Relaxed point defects in LaAgSb2 (P4/nmm)

Each is one defect in a periodic cell, named by the atoms that it adds and removes. Nearby atoms may have rearranged, and its site needn't be the most stable one. Unless it was free, the lattice is the bulk crystal's, which may come from another functional.

One La vacancy (Ag12La11Sb24), relaxed in r2SCAN+rVV10:
47
Lattice="8.7763 -4.3882 0 -4.3882 0 -10.9749 -8.7763 13.1645 -21.9497" pbc="T T T"
La -7.661 9.881 -30.081
Sb -3.207 7.693 -27.46
Sb -5.561 9.881 -27.493
Sb -9.956 9.885 -27.434
La -5.461 7.687 -24.82
La -9.854 12.088 -24.81
Sb -3.275 5.488 -23.776
Sb -7.67 9.872 -23.788
Sb -3.287 9.875 -23.777
Ag -7.683 7.679 -21.956
Ag -5.477 5.467 -21.936
Ag -1.086 5.513 -21.934
Ag -3.27 7.678 -21.942
Ag -5.481 9.887 -21.939
Ag -7.685 12.073 -21.933
Sb -1.112 3.291 -20.129
Sb -5.496 7.68 -20.125
Sb -1.069 7.714 -20.102
La 1.074 1.066 -19.094
La -3.306 5.487 -19.124
La 1.086 5.516 -19.095
Sb -1.184 1.095 -16.48
Sb -3.213 3.286 -16.451
Sb -5.573 5.48 -16.46
Sb -1.181 5.483 -16.475
Sb 1.168 3.292 -16.448
Sb -3.218 7.683 -16.445
La -5.468 3.274 -13.84
La -1.086 3.283 -13.812
La -5.466 7.676 -13.819
Sb -3.274 1.096 -12.811
Sb 1.126 1.093 -12.789
Sb -3.271 5.488 -12.816
Ag 1.093 -1.102 -10.959
Ag 3.313 1.073 -10.959
Ag -3.303 3.286 -10.957
Ag 1.06 3.297 -10.965
Ag 3.318 -3.294 -10.949
Ag -1.108 1.099 -10.946
Sb -1.127 -1.075 -9.154
Sb 3.3 -1.131 -9.146
Sb -1.149 3.265 -9.132
La 1.046 1.088 -8.139
Sb -1.206 1.096 -5.576
Sb 1.17 -1.1 -5.463
Sb 5.57 -1.116 -5.509
La 3.313 -1.096 -2.857
